Computed properties of CaPdF5 (C2/c)

The starting structure is a guess, made by putting other elements into another crystal's structure, and relaxing or resizing it with learned potentials.

How was it computed?
The geometry is from r2SCAN (our DFT code, 500 eV cutoff) under symmetry constraints. Values from PBEsol (our DFT code) and the machine-learned potential SevenNet-l3i5 follow a separate relaxation.

Computing times, on virtual CPUs of a shared AMD EPYC server
Method | k-points | One run
r2SCAN (our DFT code) | 5×5×4 | 92 s on 1 CPU
r2SCAN (VASP) | 5×5×4 | not given
PBEsol (our DFT code) | 5×5×4 | 42 s on 1 CPU
HSE06 (VASP) | 3×3×2 | not given
SevenNet-l3i5 | n/a | under 1 s on 1 CPU
PBEsol+DMFT (w2dynamics) | 8×8×8 | not given
One run is the wall time to compute the 14-atom cell from scratch, at fixed geometry with those k-points, plus any analysis of its bands, orbitals and charges, which differs between methods. DMFT's k-points and times are for primitive cells, which can have fewer atoms, and one run covers its bands and all the iterations of its loop.

Where are the atoms?
Monoclinic, C2/c (No. 15), with a = 9.206 Å, b = 6.385 Å, c = 8.156 Å, β = 116.4°
F 4e (0, 0.085, 3/4), 8f (0.008, 0.307, 0.474), 8f (0.234, 0.014, 0.120)
Ca 4e (0, 0.544, 1/4)
Pd 4a (0, 0, 0)

Ca has 7 F at 2.20 to 2.47 Å; Pd has 6 F at 1.93 to 2.11 Å.

What is known of its stability?
At 0 K, PBEsol finds no imaginary vibration at the zone centre, though SevenNet-l3i5 finds a vibration that is very soft or unstable.

What does the calculation predict?
Property | Method and value
Formation energy (eV/atom) | r2SCAN gives −2.627, PBEsol gives −2.402, SevenNet-l3i5 gives −2.453
Bulk modulus (GPa) | PBEsol gives 76
Shear modulus (GPa) | PBEsol gives 25

The hybrid HSE06 in our DFT code has no result, as its electronic state failed the program's own checks. The hybrid HISS in our DFT code has no result, as its electronic state failed the program's own checks.